Relaxed structures from a DFT study of a free-standing (111) film of 5 cation layers cut from polar orthorhombic (Pca21) ZrO2; polar axis c, with 1 H2O taken up on each face and 1 × (H⁺ taken off on the positive face and H⁺ added on the negative face) per 46 Å² cell

They can include metastable forms, forms that only their symmetry keeps from distorting, and reference structures, such as a clean host or a free molecule. Many lattices were held, and may come from another functional. Learned potentials proposed many of the starting structures, and made any amorphous part.

A film (4 H, 42 O and 20 Zr atoms), relaxed in r2SCAN+rVV10:
66
Lattice="7.1749 0 0 3.5716 6.3778 0 0 0 30.4" pbc="T T F"
H 5.682 5.355 7.014
O 5.679 4.602 7.616
O 0.722 0.354 8.097
O 8.736 5.744 8.104
O 3.647 2.543 8.274
Zr 3.613 4.914 8.763
Zr 5.251 1.303 9.016
Zr 1.825 1.74 9.036
O 6.896 2.611 9.032
Zr 7.199 4.67 9.136
O 3.35 0.312 9.674
O 9.115 3.764 9.798
O 5.028 4.699 10.132
O 6.357 0.024 10.289
O 4.64 2.069 10.958
O 1.576 1.446 11.055
O 7.246 4.642 11.334
Zr 3.474 0.46 11.821
Zr 5.355 3.714 11.935
Zr 8.844 3.396 11.99
Zr 7.175 0.235 12.108
O 3.338 4.504 12.251
O 6.968 2.306 12.634
O 5.47 5.802 12.8
O 5.148 0.185 12.925
O 2.855 2.02 13.169
O 5.164 3.463 14.038
O 8.208 4.08 13.953
O 7.238 0.283 14.366
Zr 7.037 2.473 14.772
Zr 8.942 5.737 14.885
Zr 5.238 5.398 14.972
O 3.364 0.139 15.11
Zr 3.57 2.269 15.061
O 3.351 4.319 15.614
O 5.435 1.453 15.738
O 1.561 2.168 15.865
O 6.455 4.051 16.138
O 4.629 6.069 16.942
O 8.758 5.512 17.009
O 3.63 2.301 17.322
Zr 3.421 4.484 17.735
Zr 5.221 1.06 17.946
Zr 1.761 1.381 17.855
O 6.936 2.144 18.047
Zr 7.172 4.297 18.014
O 6.896 6.331 18.557
O 8.995 3.475 18.675
O 5.159 4.107 18.797
O 10.06 6.076 19.121
O 4.598 1.675 19.905
O 1.584 1.175 19.988
O 7.228 4.387 20.293
Zr 3.376 0.105 20.708
Zr 5.311 3.454 20.726
Zr 7.1 0.006 20.975
Zr 8.738 3.048 20.986
O 3.319 4.115 20.998
O 6.797 2.07 21.473
O 5.29 5.493 21.557
O 8.731 6.184 21.88
O 2.802 1.618 22.122
H 8.616 5.343 22.44
O 8.471 3.867 22.885
H 3.099 1.816 23.011
H 7.705 3.578 23.386

A film (4 H, 42 O and 20 Zr atoms), relaxed in r2SCAN+rVV10:
66
Lattice="7.1749 0 0 3.5716 6.3778 0 0 0 30.5" pbc="T T F"
H 5.709 5.348 7.007
O 5.705 4.596 7.61
O 0.744 0.348 8.095
O 8.761 5.735 8.098
O 3.673 2.534 8.269
Zr 3.637 4.907 8.757
Zr 5.276 1.295 9.009
Zr 1.851 1.732 9.035
O 6.92 2.604 9.028
Zr 7.225 4.662 9.13
O 3.376 0.303 9.669
O 9.141 3.756 9.794
O 5.052 4.691 10.125
O 6.38 0.015 10.284
O 4.668 2.059 10.951
O 1.6 1.438 11.051
O 7.271 4.633 11.328
Zr 3.502 0.452 11.819
Zr 5.38 3.706 11.923
Zr 8.868 3.388 11.989
Zr 7.195 0.225 12.104
O 3.364 4.494 12.245
O 6.993 2.296 12.629
O 5.495 5.794 12.793
O 5.171 0.178 12.926
O 2.884 2.012 13.162
O 5.192 3.451 14.027
O 8.224 4.075 13.951
O 7.26 0.271 14.364
Zr 7.053 2.458 14.762
Zr 8.964 5.723 14.903
Zr 5.259 5.383 14.952
O 3.379 0.132 15.117
Zr 3.6 2.264 15.053
O 3.384 4.307 15.612
O 5.457 1.445 15.738
O 1.585 2.16 15.837
O 6.47 4.04 16.142
O 4.659 6.047 16.928
O 8.78 5.499 17.007
O 3.65 2.301 17.319
Zr 1.789 1.355 17.792
Zr 3.468 4.476 17.754
Zr 5.236 1.055 17.965
O 6.961 2.131 18.037
Zr 7.127 4.29 18.026
O 6.957 6.326 18.565
O 8.999 3.451 18.671
O 5.171 4.154 18.853
O 10.036 6.064 19.116
O 1.61 1.092 19.882
O 4.6 1.729 19.942
O 7.293 4.409 20.41
Zr 3.381 0.122 20.716
Zr 8.784 2.974 20.763
Zr 5.362 3.423 20.958
Zr 10.694 6.347 20.96
O 3.194 4.188 21.054
O 6.972 2.041 21.414
O 5.292 5.519 21.556
O 8.741 6.343 21.996
O 2.709 1.668 22.083
H 5.176 0.747 22.579
H 3.452 2.13 22.556
O 4.888 2.887 22.9
H 4.539 3.557 23.493

A film (4 H, 42 O and 20 Zr atoms), relaxed in r2SCAN+rVV10:
66
Lattice="7.1749 0 0 3.5716 6.3778 0 0 0 30.3" pbc="T T F"
H 5.697 5.349 6.999
O 5.694 4.595 7.6
O 0.736 0.347 8.082
O 8.75 5.738 8.089
O 3.661 2.535 8.259
Zr 3.627 4.907 8.748
Zr 5.264 1.296 9
Zr 1.839 1.733 9.022
O 6.91 2.604 9.016
Zr 7.214 4.663 9.12
O 3.364 0.304 9.659
O 9.129 3.757 9.783
O 5.041 4.691 10.117
O 6.371 0.017 10.274
O 4.654 2.061 10.944
O 1.589 1.439 11.04
O 7.26 4.635 11.319
Zr 3.488 0.453 11.807
Zr 5.368 3.706 11.92
Zr 8.856 3.388 11.977
Zr 7.188 0.228 12.093
O 3.351 4.496 12.237
O 6.981 2.297 12.621
O 5.484 5.793 12.785
O 5.161 0.177 12.912
O 2.867 2.011 13.157
O 8.218 4.072 13.941
O 5.176 3.452 14.023
O 7.251 0.274 14.353
Zr 7.049 2.462 14.761
Zr 8.955 5.729 14.873
Zr 5.251 5.386 14.952
O 3.375 0.13 15.098
Zr 3.581 2.259 15.051
O 3.365 4.312 15.598
O 5.447 1.443 15.728
O 1.571 2.163 15.856
O 6.463 4.043 16.126
O 4.644 6.059 16.926
O 8.77 5.497 16.997
O 3.639 2.295 17.309
Zr 3.436 4.482 17.719
Zr 1.778 1.359 17.846
Zr 5.231 1.052 17.944
O 6.949 2.139 18.042
Zr 7.177 4.297 18
O 6.922 6.321 18.559
O 9.012 3.462 18.68
O 5.168 4.114 18.781
O 10.066 6.063 19.113
O 4.599 1.696 19.886
O 1.588 1.162 19.962
O 7.238 4.364 20.28
Zr 3.43 0.095 20.742
Zr 5.32 3.461 20.713
Zr 8.748 3.012 20.872
O 3.317 4.082 21.019
Zr 10.622 6.365 20.996
O 6.829 2.1 21.49
O 5.295 5.479 21.551
O 8.731 6.162 21.811
O 2.745 1.619 22.127
H 8.562 4.948 22.628
O 8.49 3.949 22.931
H 3.137 1.907 22.953
H 7.616 3.795 23.301
